Relaxed surfaces of LaCa3Co2Ni2N4 (P-4)

Miller indices refer to the conventional cell with roughly a = 5.0 Å, c = 7.2 Å. A slab's termination, or an adsorbate's site, needn't be the most stable one. Unless it was free, the lattice is the bulk crystal's, which may come from another functional.

A (001) slab (6 Ca, 4 Co, 2 La, 8 N and 4 Ni atoms, net moment 6 μB), relaxed in r2SCAN with the first 10 atoms held:
24
Lattice="5.0608 0 0 0 5.0608 0 0 0 29.9022" pbc="T T F"
Ni 2.53 0 13.2
N 1.261 1.292 13.202
Co 0 2.53 13.204
N 3.8 3.769 13.202
Ca 0 0 14.951
Ca 2.53 2.53 14.951
Co 2.53 0 16.698
N 3.769 1.261 16.701
Ni 0 2.53 16.702
N 1.292 3.8 16.701
Ca 2.53 2.53 8.102
Co 2.53 0 9.582
Ni 0 2.53 9.628
N 3.708 1.323 9.657
N 1.353 3.738 9.657
La 0 0 11.282
Ca 2.53 2.53 11.475
La 0 0 18.458
Ca 2.53 2.53 18.633
Ni 2.53 0 20.34
N 1.215 1.238 20.318
N 3.846 3.822 20.318
Co 0 2.53 20.376
Ca 0 0 21.894

A (001) slab (6 Ca, 4 Co, 2 La, 8 N and 4 Ni atoms, net moment 4.6 μB), relaxed in r2SCAN with the first 12 atoms held:
24
Lattice="5.0608 0 0 0 5.0608 0 0 0 28.1548" pbc="T T F"
La 0 0 11.386
Ca 2.53 2.53 11.386
Ni 2.53 0 13.2
N 1.261 1.292 13.202
Co 0 2.53 13.204
N 3.8 3.769 13.202
Ca 0 0 14.951
Ca 2.53 2.53 14.951
Co 2.53 0 16.698
N 3.769 1.261 16.701
Ni 0 2.53 16.702
N 1.292 3.8 16.701
Ca 0 0 7.914
Ca 2.53 2.53 7.978
Co 2.53 0 9.498
N 3.78 1.251 9.541
Ni 0 2.53 9.48
N 1.281 3.81 9.541
La 0 0 18.619
Ca 2.53 2.53 18.577
N 1.293 1.277 20.244
N 3.767 3.783 20.244
Ni 2.53 0 20.299
Co 0 2.53 20.292

A (111) slab (12 Ca, 8 Co, 4 La, 16 N and 8 Ni atoms, net moment 10 μB), relaxed in r2SCAN with the first 20 atoms held:
48
Lattice="7.1571 0 0 3.5785 7.9786 0 0 0 27.6499" pbc="T T F"
Ca 3.579 7.955 11.834
Ca 7.157 7.955 11.834
N 5.352 1.53 12.638
N 1.805 1.55 12.599
Co 5.368 5.591 12.649
N 7.135 5.596 12.635
Ni 8.946 5.588 12.648
N 3.601 5.582 12.662
Ca 3.579 3.164 13.433
La 7.157 3.164 13.433
Ni 1.789 0.739 14.218
Co 5.368 0.736 14.217
Ca 3.579 6.35 15.032
Ca 7.157 6.35 15.032
Co 1.789 3.986 15.848
N 3.557 3.991 15.833
Ni 5.368 3.983 15.846
N 5.352 7.904 15.837
N 8.962 7.924 15.797
N 7.179 3.977 15.861
Co 4.784 3.725 7.846
Ni 2.383 3.713 7.856
Ca 7.166 1.613 8.638
Ca 3.571 1.454 8.744
N 1.713 3.113 9.427
N 5.439 3.102 9.385
Ni 5.374 7.221 9.467
N 7.174 7.162 9.462
Co 8.943 7.223 9.458
N 3.566 7.285 9.46
Ca 7.146 4.796 10.1
La 3.563 4.829 10.201
Co 1.795 2.348 11.02
Ni 5.37 2.323 11.017
La 3.573 1.534 16.601
Ca 7.151 1.522 16.63
Co 5.333 7.06 17.403
Ni 8.963 7.09 17.392
Ca 3.57 4.63 18.346
Ca 7.179 4.647 18.356
N 5.321 6.296 19.02
Ni 1.776 2.163 19.071
N 3.581 2.181 19.094
Co 5.358 2.178 19.093
N 7.129 2.186 19.065
N 9.012 6.306 19.053
Ca 7.164 7.723 19.599
La 3.548 7.678 19.804

A (112) slab (15 Ca, 10 Co, 5 La, 20 N and 10 Ni atoms, net moment 15.1 μB), relaxed in r2SCAN with the first 14 atoms held:
60
Lattice="7.1571 0 0 0 10.1033 0 0 0 28.2379" pbc="T T F"
N 5.383 6.265 12.841
N 1.774 6.234 12.872
Ca 0 2.48 14.143
Ca 3.579 2.48 14.143
Co 1.789 4.981 14.118
Ni 5.368 4.983 14.12
Ca 0 7.531 14.143
La 3.579 7.531 14.143
N 0.022 10.07 14.177
Co 1.789 10.082 14.168
N 3.557 10.092 14.155
Ni 5.368 10.08 14.165
N 1.805 3.73 15.366
N 5.352 3.699 15.397
N 1.787 1.5 8.298
La 3.576 2.581 8.886
Ca 0.033 2.702 9.047
N 0.017 5.206 9.104
Co 1.792 5.219 9.118
N 3.572 5.231 9.112
Ni 5.378 5.229 9.117
Ca 7.135 7.644 9.091
Ca 3.578 7.688 9.118
Co 1.75 0.02 9.184
Ni 5.396 0.064 9.233
N 1.781 8.74 10.315
N 5.337 8.777 10.366
Ca 3.563 0.012 11.597
La 7.147 0.007 11.604
N 3.594 2.542 11.555
Co 5.363 2.54 11.569
Ni 1.793 2.559 11.601
N 7.135 2.576 11.609
Ca 3.577 5.033 11.581
Ca 7.152 5.057 11.611
Ni 1.782 7.491 11.598
Co 5.366 7.524 11.604
Ca 0.065 10.018 16.615
Ca 3.506 10.025 16.626
Ni 1.818 2.489 16.65
Co 5.327 2.451 16.67
Ca 3.577 4.959 16.695
La 7.141 4.994 16.693
Ni 1.788 7.501 16.713
N 3.605 7.476 16.729
N 7.127 7.509 16.733
Co 5.363 7.656 16.969
N 1.783 1.234 17.908
N 5.317 1.243 17.999
Ni 5.378 9.587 18.456
Ca 7.145 2.288 19.129
Co 1.757 9.991 19.086
Co 1.768 4.763 19.213
N 3.537 4.781 19.213
Ni 5.35 4.78 19.213
N 7.155 4.78 19.242
La 3.576 2.239 19.287
Ca 3.485 7.319 19.27
Ca 0.071 7.354 19.357
N 1.802 8.606 20.021

A (101) slab (9 Ca, 6 Co, 3 La, 12 N and 6 Ni atoms, net moment 8.9 μB), relaxed in r2SCAN with the first 14 atoms held:
36
Lattice="5.0608 0 0 0 8.7444 0 0 0 28.0583" pbc="T T F"
Ni 2.53 1.407 11.947
Ni 0 5.831 11.984
N 3.8 0.658 13
La 0 2.886 12.997
N 3.769 5.097 13.02
Ca 2.53 7.259 12.997
Co 2.53 4.369 14.05
Co 0 8.684 14.009
N 1.261 7.968 15.02
Ca 2.53 1.422 15.061
N 1.292 3.638 15.076
Ca 0 5.794 15.061
Ni 0 2.902 16.111
Ni 2.53 7.222 16.074
Ni 2.23 3.964 8.387
La 5.03 6.046 8.715
Ca 2.84 1.424 8.937
N 3.915 3.807 8.925
N 3.845 8.029 9.085
Co 0.253 3.035 9.676
Co 2.516 7.294 9.946
N 1.323 2.161 10.824
N 1.224 6.554 10.915
Ca 2.551 4.427 10.994
Ca 0.053 8.737 10.959
Ca 2.56 4.316 17.132
N 3.742 6.508 17.132
La 0.049 8.693 17.134
N 3.849 2.189 17.26
Co 5.019 5.783 18.119
Co 2.796 1.333 18.446
N 1.253 5.034 18.957
Ca 0.283 2.968 19.234
N 1.429 0.591 19.253
Ca 2.452 7.027 19.278
Ni 4.799 0.391 19.774
